Relaxed structures: amorphous Ta59La26Hf15 oxide

A learned potential made each cell by melting and quenching, and DFT then relaxed it at 0 K.

A cell of the glass, with its volume free (Hf5La8O67Ta18), relaxed in r2SCAN+rVV10:
98
Lattice="11.2013 0 0 0 11.2013 0 0 0 11.2013" pbc="T T T"
O 10.082 1.21 0.045
Ta 0.701 1.731 0.101
Ta 8.359 1.974 0.22
Hf 6.998 7.639 0.355
O 3.816 10.471 0.549
O 5.017 7.363 0.754
O 1.964 8.663 0.762
O 0.305 6.629 0.86
O 2.325 1.365 1.173
O 7.275 0.717 1.305
Ta 2.073 10.629 1.386
O 0.303 3.053 1.53
Ta 4.339 4.108 1.588
La 9.692 5.183 1.556
O 7.45 9.166 1.782
O 4.78 2.343 1.852
O 7.718 6.501 1.916
O 8.876 2.812 1.999
O 2.617 4.344 2.396
O 5.467 4.999 2.731
Ta 7.276 10.672 2.823
O 0.868 11.067 2.84
La 1.573 7.129 2.886
O 2.882 9.283 3.014
O 5.359 10.76 3.084
Ta 1.076 3.408 3.213
O 9.194 11.08 3.22
O 0.281 5.075 3.479
O 11.125 8.608 3.524
Hf 6.646 6.455 3.6
O 5.438 8.016 3.643
O 7.085 1.491 3.788
Ta 8.542 2.681 3.853
O 8.022 4.454 3.994
Ta 10.711 10.328 4.025
O 10.565 2.608 4.242
Ta 4.316 9.463 4.157
La 4.808 1.961 4.304
O 2.176 2.271 4.268
O 3.003 6.567 4.567
O 7.192 9.894 4.739
O 3.63 11.184 4.849
O 8.057 7.135 4.978
O 5.764 5.747 5.288
O 0.202 0.312 5.489
O 9.71 9.667 5.593
O 8.545 2.376 5.808
Hf 2.169 0.858 5.951
O 3.4 4.27 6.031
Ta 4.017 5.994 5.98
Ta 8.011 8.733 6.017
O 3.904 8.752 5.955
O 5.989 2.952 6.231
Ta 10.484 2.261 6.334
La 7.673 4.806 6.496
O 3.75 1.773 6.692
O 1.122 2.368 6.901
O 10.312 4.016 6.915
O 1.004 8.241 6.927
O 6.527 8.056 7.087
O 2.104 10.571 7.313
O 9.403 7.988 7.468
Ta 2.641 8.693 7.492
Ta 4.567 3.227 7.578
O 3.107 6.642 7.594
O 7.912 10.073 7.639
O 9.855 1.103 7.678
La 7.297 1.2 7.669
O 5.378 5.13 7.725
La 10.744 10.097 7.73
La 1.12 4.446 8.167
O 8.595 5.718 8.445
O 7.603 3.457 8.482
O 5.497 10.778 8.473
O 3.297 4.166 8.741
Ta 6.402 9.191 8.697
O 5.268 2.203 8.945
O 4.77 7.965 9.038
Ta 9.483 7.243 9.191
O 0.066 6.258 9.345
Hf 4.41 5.822 9.414
O 2.301 8.852 9.401
O 1.057 2.698 9.829
O 7.938 8.374 9.759
Ta 7.769 4.602 9.94
O 10.772 8.65 9.858
O 7.624 0.991 9.984
O 6.376 5.953 10.188
O 2.741 6.627 10.401
Ta 1.045 7.524 10.554
O 5.934 9.432 10.68
O 9.314 3.756 10.78
La 5.35 0.881 10.878
O 8.786 6.331 10.869
Hf 3.98 8.623 10.873
O 4.322 4.53 11.024
O 0.952 10.958 11.103
O 6.889 3.305 11.17

A cell of the glass, with its volume free (Hf5La8O67Ta18), relaxed in r2SCAN+rVV10:
98
Lattice="11.277 0 0 0 11.277 0 0 0 11.277" pbc="T T T"
O 6.296 6.124 0.085
O 10.763 5.924 0.166
La 9.486 2.867 0.319
O 8.195 9.467 0.32
O 0.467 3.067 0.36
O 7.656 4.177 0.403
La 2.264 4.598 0.385
Ta 7.575 7.685 0.518
Ta 1.423 9.865 0.622
O 5.615 11.221 0.561
O 5.561 2.469 0.666
O 3.453 9.841 0.698
O 3.144 7.031 0.796
O 2.86 2.27 0.933
O 10.774 9.788 1.099
Ta 9.175 10.887 1.224
Ta 5.212 9.501 1.407
O 10.545 1.007 1.497
Ta 1.194 1.624 1.498
O 4.139 4.678 1.508
Hf 6.023 4.431 1.64
O 7.995 1.134 1.722
O 8.975 7.102 1.697
Ta 6.126 1.275 1.953
Ta 10.454 5.881 2.119
O 6.547 8.146 2.166
O 9.834 4.238 2.288
O 1.388 8.603 2.259
O 1.806 11.244 2.297
O 1.177 5.854 2.395
Ta 2.638 7.19 2.547
O 4.173 8.61 2.949
O 6.085 10.591 2.867
O 6.644 2.972 3.024
O 8.801 10.208 2.981
O 1.245 2.675 3.143
O 6.566 5.65 3.105
O 4.776 1.477 3.398
La 10.735 9.032 3.715
O 3.851 6.207 3.759
Hf 5.695 7.178 3.805
O 10.33 6.574 4.012
La 3.338 11.078 4.273
Hf 7.31 10.221 4.594
Ta 6.12 2.224 4.797
O 2.089 7.611 4.804
O 1.187 9.985 4.802
O 7.47 0.953 4.922
Ta 1.387 3.084 4.977
O 7.005 8.188 5.027
O 11.031 4.11 5.09
O 2.9 4.124 5.174
O 1.748 1.319 5.471
O 5.526 10.333 5.538
Hf 3.219 6.17 5.749
O 9.132 9.847 5.715
Ta 10.823 5.855 5.847
O 6.341 3.682 5.885
O 5.217 6.649 5.865
O 4.826 1.453 6.006
O 11.1 7.88 6.103
Ta 1.657 8.905 6.322
O 1.285 5.706 6.538
O 2.959 10.358 6.631
Ta 6.585 7.458 6.997
O 8.489 7.59 7.052
O 1.117 3.094 7.19
O 2.864 7.74 7.264
Ta 9.808 8.965 7.299
Hf 4.885 10.956 7.416
O 10.092 5.563 7.501
O 0.343 9.885 7.475
O 3.553 5.162 7.605
La 4.977 3.215 7.687
La 1.345 0.782 7.755
O 5.802 8.897 7.773
O 9.792 1.233 8.031
O 6.58 0.69 8.215
O 3.634 1.263 8.225
Ta 1.885 4.484 8.191
O 6.51 6.151 8.402
O 8.732 9.917 8.568
Ta 8.391 0.441 8.833
O 10.495 7.823 8.829
O 4.104 10.279 9.206
O 6.333 3.585 9.437
O 0.915 5.556 9.389
O 2.775 3.484 9.486
Ta 10.273 6.134 9.547
O 9.103 4.51 9.562
La 3.757 8.21 9.715
Ta 7.275 5.074 9.965
O 8.502 6.866 10.265
O 1.569 8.807 10.421
La 3.892 1.004 10.587
O 8.814 0.635 10.652
O 1.418 0.322 11.014
O 5.779 8.591 11.116

A cell of the glass, with its volume free (Hf4La9O69Ta19), relaxed in r2SCAN+rVV10:
101
Lattice="11.3057 0 0 0 11.3057 0 0 0 11.3057" pbc="T T T"
O 6.966 10.563 0.221
Ta 7.331 3.111 0.299
Ta 1.616 3.894 0.41
O 3.381 5.232 0.438
O 0.25 2.642 0.555
O 8.925 4.147 0.607
La 4.963 8.963 0.576
O 5.614 3.576 0.763
Hf 0.177 0.711 1.242
O 9.592 0.158 1.277
O 2.354 0.981 1.524
O 0.354 5.243 1.464
O 0.689 10.054 1.517
O 7.396 1.694 1.582
Ta 7.857 10.957 1.796
O 5.667 7.098 1.885
Ta 9.852 5.08 1.974
O 8.417 6.392 1.997
O 2.409 3.621 2.3
O 7.853 9.135 2.35
La 4.82 4.776 2.579
O 3.542 8.907 2.634
O 6.239 11.176 2.902
Ta 7.171 7.408 2.978
O 10.045 3.611 3.097
O 4.609 2.173 3.151
O 0.336 1.325 3.257
Ta 2.757 1.779 3.254
O 6.935 3.503 3.453
Ta 6.506 1.636 3.595
O 10.348 6.187 3.617
O 8.512 1.056 3.75
O 3.228 6.265 3.706
La 1.23 4.985 3.894
O 6.578 5.902 4.052
Ta 3.817 8.01 4.174
O 3.003 0.259 4.286
O 5.75 8.432 4.312
Ta 10.071 2.05 4.395
O 10.511 8.877 4.749
La 0.924 10.374 4.721
O 8.112 7.795 4.765
O 2.252 2.755 4.886
O 4.92 4.303 5.217
Ta 9.938 7.207 5.197
Hf 7.067 4.445 5.288
O 2.598 8.747 5.349
O 6.255 1.45 5.425
O 0.635 6.664 5.422
O 10.532 0.718 5.591
O 8.615 2.94 5.577
O 11.14 3.412 5.584
O 8.779 5.489 5.833
Ta 6.693 8.648 6.104
O 2.318 5.166 6.437
O 4.465 6.967 6.366
La 4.186 0.813 6.48
O 8.099 9.735 6.505
O 5.274 9.826 6.592
Hf 1.599 3.209 6.806
Ta 4.315 5.162 6.79
O 1.927 10.91 6.839
La 8.415 0.761 7.022
Hf 9.673 4.027 7.119
O 10.459 7.343 7.226
O 3.585 3.041 7.345
O 6.258 4.809 7.314
Ta 0.828 6.361 7.277
O 6.97 7.432 7.495
O 0.247 4.647 7.773
O 0.885 1.912 8.071
O 9.173 2.528 8.144
La 3.614 8.952 8.117
O 10.528 10.768 8.069
O 5.779 1.132 8.222
Ta 0.934 0.024 8.429
O 8.963 5.407 8.508
O 2.055 7.087 8.451
O 3.987 5.259 8.8
Ta 7.272 5.928 8.906
La 9.156 8.808 8.88
O 3.058 0.505 8.991
O 7.971 10.805 9.012
O 1.519 9.55 9.156
La 4.844 3.119 9.511
O 5.282 9.886 9.51
Ta 6.358 0.075 9.721
O 7.607 7.332 10.034
O 6.75 4.524 10.057
O 4.27 7.576 10.109
O 7.178 1.919 10.224
O 1.361 4.972 10.192
Ta 2.91 6.269 10.252
O 0.894 0.217 10.598
O 10.601 8.849 10.629
O 2.793 2.654 10.788
Ta 3.029 0.64 10.882
O 4.875 0.882 10.986
Ta 1.027 9.273 11.101
O 1.82 7.563 11.237
O 3.016 10.079 11.296

A cell of the glass, with its volume free (Hf5La8O67Ta18), relaxed in r2SCAN+rVV10:
98
Lattice="11.1741 0 0 0 11.1741 0 0 0 11.1741" pbc="T T T"
O 5.441 0.831 0.107
O 8.573 2.963 0.053
O 3.018 0.211 0.493
O 10.547 4.973 0.484
O 2.298 4.898 0.852
Hf 5.932 8.713 0.87
La 9.452 9.395 1.009
Ta 1.28 0.969 1.301
Ta 4.118 5.51 1.438
O 5.418 6.838 1.371
O 0.037 2.381 1.529
Ta 9.572 3.519 1.477
O 0.459 10.61 1.793
O 8.397 5.018 2.033
O 4.451 9.523 2.019
Hf 4.703 0.345 2.061
O 7.529 8.045 2.088
O 6.69 10.701 2.12
O 4.866 3.997 2.178
O 2.736 1.312 2.57
La 0.888 6.061 2.625
O 8.723 2.182 2.678
O 3.241 6.437 2.794
O 9.869 7.245 2.957
O 9.199 10.529 3.017
Ta 8.125 6.56 3.084
Ta 7.812 0.657 3.204
O 6.056 1.733 3.175
O 10.593 4.209 3.361
O 1.251 8.138 3.57
O 6.576 5.254 3.971
Hf 5.46 3.492 4.083
La 3.417 8.601 4.127
O 4.277 0.025 4.17
La 10.887 9.461 4.41
O 3.59 2.967 4.465
Ta 2.742 1.306 4.564
O 0.992 2.074 4.571
O 1.63 4.968 4.701
O 8.061 6.837 5.031
O 1.738 10.74 4.955
O 7.902 0.415 5.091
Ta 0.029 3.699 5.052
O 5.662 8.017 5.168
O 4.596 5.074 5.362
Ta 6.152 6.278 5.712
O 9.736 2.554 5.782
O 5.752 2.428 5.975
O 10.486 5.145 6.05
O 2.898 7.011 6.005
La 5.827 10.602 6.121
Ta 2.832 5.199 6.225
O 9.746 8.19 6.165
O 3.731 9.619 6.475
O 3.163 1.292 6.578
O 10.233 10.771 6.585
Ta 9.061 1.066 6.698
O 1.374 3.687 6.749
O 7.412 5.177 6.793
Hf 9.135 6.27 6.823
O 0.997 8.998 6.967
Hf 2.098 10.655 6.997
O 7.394 0.907 7.531
O 3.718 3.686 7.512
O 5.306 6.421 7.492
Ta 5.076 2.293 7.717
Ta 10.455 8.903 7.774
O 0.969 1.042 7.957
O 6.013 9.226 7.972
Ta 2.048 2.591 8.168
O 2.534 5.818 8.211
O 7.965 7.322 8.165
La 3.817 8.026 8.215
O 10.609 7.101 8.349
O 5.203 0.486 8.439
O 9.638 1.544 8.529
O 8.899 9.803 8.63
O 6.227 3.081 8.936
O 2.821 10.305 8.873
O 9.147 5.109 9.017
La 6.675 5.399 9.139
Ta 7.314 8.746 9.177
O 3.487 1.943 9.258
O 0.158 9.825 9.386
O 1.348 3.742 9.524
Ta 10.819 0.432 9.578
La 7.486 1.199 10.033
Ta 2.276 5.312 10.074
Ta 10.258 6.106 10.121
Ta 4.054 11.17 10.064
O 6.386 7.48 10.269
O 1.028 6.667 10.394
O 4.701 9.439 10.449
O 4.134 5.646 10.483
O 1.005 1.225 10.559
O 9.254 7.458 10.803
O 7.421 9.773 10.885
O 9.587 0.276 10.965

A cell of the glass, with its volume free (Hf4La8O70Ta20), relaxed in r2SCAN+rVV10:
102
Lattice="11.543 0 0 0 11.543 0 0 0 11.543" pbc="T T T"
Hf 0.014 2.744 0.333
Ta 5.713 6.842 0.262
Ta 9.456 11.208 0.343
O 5.965 8.888 0.357
O 8.456 9.438 0.483
O 9.919 1.504 0.73
O 11.081 10.564 0.794
Ta 4.419 9.952 1.025
O 4.297 0.184 1.308
O 3.132 4.005 1.443
O 4.465 6.52 1.515
O 9.836 6.788 1.703
La 0.919 8.965 1.702
O 6.896 2.364 1.773
O 10.509 3.774 1.774
Ta 11.196 5.616 1.763
O 7.034 7.17 1.841
O 0.932 1.758 1.865
O 1.28 6.537 1.908
Ta 7.343 9.056 2.019
O 3.248 9.022 2.099
La 4.437 2.199 2.378
O 8.557 10.989 2.356
O 5.748 9.839 2.692
La 9.218 2.152 2.941
La 3.101 5.928 3.308
O 5.123 4.397 3.429
O 1.68 10.847 3.364
O 8.38 8.647 3.548
O 11.008 8.952 3.614
O 10.646 0.302 3.731
Ta 1.153 1.084 3.662
O 11.04 5.478 3.732
La 8.634 6.24 3.831
Ta 9.613 10.316 3.941
O 2.865 1.819 4.023
O 7.98 3.853 4.042
O 1.785 7.952 4.203
O 11.387 2.679 4.251
La 3.649 9.479 4.378
O 5.874 1.886 4.518
Ta 6.227 3.893 4.758
O 4.43 7.336 4.766
Hf 0.131 4.285 5.245
O 2.126 4.578 5.187
O 8.227 10.682 5.187
Ta 0.438 8.561 5.371
O 6.601 5.565 5.562
O 1.016 0.754 5.672
O 8.986 7.252 5.83
O 10.324 9.607 5.822
O 3.853 11.321 5.802
Ta 4.829 1.405 6.086
O 4.852 3.442 6.217
O 10.013 4.821 6.237
O 6.639 8.474 6.276
O 1.647 9.739 6.257
Hf 5.364 6.931 6.445
O 0.057 7.063 6.395
Ta 8.388 9.152 6.457
Ta 2.114 0.013 6.972
Hf 2.952 3.922 6.955
O 3.145 1.797 7.118
O 3.657 5.804 7.091
O 6.085 0.978 7.265
O 0.853 3.523 7.258
O 9.858 1.759 7.398
Ta 9.906 6.337 7.385
O 4.408 8.049 7.924
O 8.017 10.3 7.857
O 9.199 8.065 8.068
Ta 11.416 2.156 8.216
O 3.174 10.633 8.35
O 0.897 0.588 8.365
O 8.549 5.345 8.419
O 5.827 5.88 8.36
La 7.999 0.938 8.637
O 11.146 6.03 8.844
O 2.175 7.095 8.947
O 3.409 4.178 8.972
Ta 3.879 6.151 9.089
Ta 4.217 9.41 9.277
O 6.834 3.091 9.353
O 5.838 10.173 9.451
Ta 7.114 5 9.557
La 7.915 8.932 9.812
O 10.85 2.557 9.917
O 9.413 10.933 10.054
Ta 0.871 6.386 10.206
O 4.593 7.583 10.323
O 7.333 6.697 10.587
O 5.174 5.189 10.711
O 2.669 5.658 10.805
O 1.872 2.74 10.894
O 7.578 0.939 11.024
O 3.364 9.765 11.001
Ta 3.334 3.831 11.145
O 0.362 7.835 11.121
O 4.866 2.608 11.406
O 7.705 4.252 11.369
Ta 6.801 2.583 11.466
O 0.191 4.922 11.458

A cell of the glass, with its volume free (Hf5La8O67Ta18), relaxed in r2SCAN+rVV10:
98
Lattice="11.161 0 0 0 11.161 0 0 0 11.161" pbc="T T T"
Hf 2.576 7.572 0.066
O 0.434 2.965 0.277
O 4.56 6.797 0.274
O 8.205 2.22 0.374
La 9.403 6.942 0.368
Ta 7.055 0.627 0.647
O 4.005 2.203 0.741
O 7.756 5.241 0.664
O 2.411 4.665 0.818
O 10.195 9.248 0.925
O 10.825 0.43 0.978
O 3.263 9.352 1.061
O 5.532 10.652 1.059
O 7.242 8.079 1.198
O 5.615 4.275 1.571
O 1.622 6.902 1.745
Hf 7.6 3.619 1.78
Ta 11.032 2.193 1.893
O 7.926 10.666 2.044
O 9.607 3.608 2.091
O 6.49 1.876 2.168
Ta 4.584 2.564 2.415
Ta 9.879 10.496 2.395
O 10.211 6.396 2.491
Ta 4.165 10.072 2.549
Ta 2.087 5.132 2.638
O 0.598 3.96 2.723
O 5.018 8.195 2.679
Ta 7.182 8.918 2.851
O 3.848 0.792 2.968
O 9.636 1.219 3.045
O 1.253 1.554 3.005
O 3.368 3.848 3.152
O 9.046 8.908 3.343
Ta 10.002 4.879 3.581
O 0.171 10.218 3.584
O 7.956 4.393 3.681
O 5.935 10.184 3.715
O 2.993 6.49 3.841
La 0.654 7.916 3.784
O 2.715 9.706 3.767
Ta 4.714 7.128 4.267
O 6.918 7.618 4.307
Hf 1.764 0.268 4.412
O 5.419 2.604 4.404
O 0.714 5.549 4.374
O 5.586 5.491 4.649
O 9.227 6.149 4.94
La 8.153 1.932 5.091
O 10.242 3.634 5.141
Ta 7.392 5.826 5.295
O 8.691 10.875 5.436
O 3.25 0.614 5.72
O 4.585 8.217 5.69
O 0.335 0.28 5.89
Ta 4.705 1.789 5.929
O 11.092 8.461 5.909
O 1.872 2.946 5.983
Ta 0.791 4.379 6.024
La 6.477 9.608 6.188
O 6.246 0.796 6.332
Ta 10.149 10.013 6.346
O 7.673 4.188 6.357
O 1.502 5.801 6.947
O 6.968 6.771 6.863
O 8.679 8.742 6.899
O 4.578 2.911 7.337
O 8.875 2.077 7.446
O 1.845 9.322 7.56
O 10.912 3.855 7.651
Ta 9.01 4.152 7.739
O 9.241 6.044 7.947
La 0.583 1.542 7.974
O 10.384 10.378 8.163
La 0.483 7.33 8.271
Ta 8.013 7.643 8.359
O 6.681 9.044 8.487
O 3.85 0.073 8.719
Ta 2.534 9.964 9.088
O 1.955 3.245 9.194
Hf 8.334 1.676 9.425
O 8.268 3.717 9.352
La 4.193 2.284 9.548
O 9.451 8.271 9.508
O 10.19 1.252 9.698
O 3.654 8.518 9.676
O 1.256 0.087 9.768
O 5.368 4.333 9.921
O 2.064 6.175 9.863
O 6.992 6.795 9.897
O 6.361 1.137 10.054
O 10.791 5.414 10.262
O 1.097 8.753 10.253
Hf 10.554 10.408 10.33
Ta 1.242 4.458 10.438
La 5.704 8.9 10.543
O 8.366 10.898 10.615
Ta 5.923 5.523 11.117
